Relaxed structures: Fm-3m AgCl(100) on I41/a SrZnF4(001)

2 cells of AgCl(100) on 1 of SrZnF4(001), with [010] along [100]; the film is strained by −1.4% and −1.4% in the plane and +1.5% along its normal. The learned potential PET-MAD placed the film on the substrate, for up to three pairs of terminations. DFT then relaxed up to 6 Å on each side of the interface, with the rest of the substrate held and the rest of the film rigid, and the same atoms of each slab alone.

The interface (16 Ag, 16 Cl, 28 F, 7 Sr and 7 Zn atoms), relaxed in r2SCAN+rVV10:
74
Lattice="5.4266 0 0 0 5.4266 0 0 0 56" pbc="T T F"
F 4.369 1.279 7.535
F 1.059 4.148 7.536
Zn 5.425 0 8.433
Sr 2.713 2.712 8.489
F 1.378 0.928 9.433
F 4.059 4.487 9.441
F 4.037 1.826 10.402
F 1.401 3.589 10.407
Zn 0 2.714 11.377
Sr 2.713 5.425 11.363
F 0.899 1.335 12.364
F 4.529 4.092 12.365
F 3.623 1.348 13.265
F 1.803 4.079 13.265
Sr 0 0 14.267
Zn 2.713 2.713 14.267
F 1.348 1.803 15.27
F 4.079 3.623 15.27
F 4.079 0.91 16.152
F 1.348 4.517 16.152
Zn 2.713 0 17.155
Sr 0 2.713 17.155
F 1.803 1.366 18.157
F 3.623 4.061 18.157
F 4.517 1.366 19.04
F 0.91 4.061 19.04
Zn 0 0 20.042
Sr 2.713 2.713 20.042
F 1.366 0.91 21.045
F 4.061 4.517 21.045
F 4.074 1.807 21.929
F 1.368 3.615 21.942
Sr 2.718 0.002 22.922
Zn 0.001 2.71 22.948
F 4.513 4.087 23.927
F 0.962 1.382 23.951
F 3.723 1.348 24.773
F 1.758 4.114 24.82
Zn 2.724 2.709 25.692
Sr 0.006 0.007 25.859
F 1.545 1.62 26.704
F 4.009 3.703 26.684
Cl 4.199 1.176 28.618
Cl 1.283 4.218 28.577
Ag 1.466 1.62 29.116
Ag 3.868 3.903 29.09
Ag 4.786 0.664 31.264
Ag 2.025 3.451 31.382
Cl 2.06 0.721 31.581
Cl 4.752 3.391 31.573
Ag 2.039 0.707 34.29
Cl 4.753 0.707 34.29
Cl 2.039 3.42 34.29
Ag 4.753 3.42 34.29
Cl 2.039 0.707 37.084
Ag 4.753 0.707 37.084
Ag 2.039 3.42 37.084
Cl 4.753 3.42 37.084
Ag 2.039 0.707 39.877
Cl 4.753 0.707 39.877
Cl 2.039 3.42 39.877
Ag 4.753 3.42 39.877
Cl 2.039 0.707 42.671
Ag 4.753 0.707 42.671
Ag 2.039 3.42 42.671
Cl 4.753 3.42 42.671
Cl 4.791 0.736 45.417
Cl 2.078 3.449 45.417
Ag 2.075 0.733 45.571
Ag 4.788 3.446 45.571
Ag 4.78 0.732 48.134
Ag 2.066 3.445 48.134
Cl 2.069 0.737 48.379
Cl 4.782 3.45 48.379

The strained slab of Fm-3m AgCl(100) alone (16 Ag and 16 Cl atoms), relaxed in r2SCAN+rVV10:
32
Lattice="5.4266 0 0 0 5.4266 0 0 0 33.6" pbc="T T F"
Cl 4.199 1.256 6.934
Cl 1.484 3.97 6.917
Ag 1.438 1.308 7.311
Ag 4.146 4.019 7.315
Ag 2.047 3.405 9.635
Ag 4.754 0.7 9.666
Cl 2.034 0.701 9.891
Cl 4.752 3.419 9.892
Ag 2.029 0.703 12.62
Cl 4.743 0.703 12.62
Cl 2.029 3.417 12.62
Ag 4.743 3.417 12.62
Cl 2.029 0.703 15.414
Ag 4.743 0.703 15.414
Ag 2.029 3.417 15.414
Cl 4.743 3.417 15.414
Ag 2.029 0.703 18.207
Cl 4.743 0.703 18.207
Cl 2.029 3.417 18.207
Ag 4.743 3.417 18.207
Cl 2.029 0.703 21.001
Ag 4.743 0.703 21.001
Ag 2.029 3.417 21.001
Cl 4.743 3.417 21.001
Cl 4.781 0.732 23.747
Cl 2.068 3.446 23.747
Ag 2.064 0.729 23.901
Ag 4.778 3.442 23.901
Ag 4.769 0.728 26.464
Ag 2.056 3.441 26.464
Cl 2.058 0.733 26.709
Cl 4.772 3.446 26.709
